Relaxed crystal structures

K2PdS6 (P42/m), relaxed in r2SCAN+rVV10:
{"group": "P4_2/m", "cell": {"a": 7.726, "c": 7.134}, "sites": [["Pd", "2e", 0, 0, 0.25], ["K", "2d", 0.5, 0, 0], ["K", "2f", 0.5, 0.5, 0.25], ["S", "8k", 0.2225, 0.2076, 0.2386], ["S", "4j", 0.1686, 0.3527, 0]]}

Rb2PdS6 (C2/m), relaxed in r2SCAN+rVV10:
{"group": "C2/m", "cell": {"a": 15.781, "b": 7.178, "c": 11.221, "beta": 134.51}, "sites": [["Pd", "4e", 0.25, 0.25, 0], ["Rb", "2b", 0, 0.5, 0], ["Rb", "2d", 0, 0.5, 0.5], ["Rb", "4f", 0.25, 0.25, 0.5], ["S", "8j", 0.9589, 0.2358, 0.2033], ["S", "8j", 0.7476, 0.2369, 0.7876], ["S", "4i", 1.0021, 0, 0.3416], ["S", "4i", 0.8423, 0, 0.834]]}

RbKPdS6 (C2/m), relaxed in r2SCAN+rVV10:
{"group": "C2/m", "cell": {"a": 15.516, "b": 7.203, "c": 11.018, "beta": 134.51}, "sites": [["Pd", "4e", 0.25, 0.25, 0], ["Rb", "2b", 0, 0.5, 0], ["Rb", "2d", 0, 0.5, 0.5], ["K", "4f", 0.25, 0.25, 0.5], ["S", "8j", 0.9628, 0.2341, 0.2055], ["S", "8j", 0.7462, 0.2371, 0.7821], ["S", "4i", 1.0083, 0, 0.3479], ["S", "4i", 0.841, 0, 0.8262]]}

Rb2PdS6 (Pccm), relaxed in r2SCAN+rVV10:
{"group": "Pccm", "cell": {"a": 7.624, "b": 8.277, "c": 7.522}, "sites": [["Pd", "2e", 0, 0, 0.25], ["Rb", "2d", 0.5, 0, 0], ["Rb", "2h", 0.5, 0.5, 0.25], ["S", "8r", 0.2158, 0.2017, 0.229], ["S", "4q", 0.1589, 0.3321, 0]]}

Ba3PdS5 (P63/mcm), relaxed in r2SCAN+rVV10:
{"group": "P6_3/mcm", "cell": {"a": 9.241, "c": 5.959}, "sites": [["Pd", "2b", 0, 0, 0], ["Ba", "6g", 0.6236, 0, 0.25], ["S", "6g", 0.221, 0, 0.25], ["S", "4d", "1/3", "2/3", 0]]}
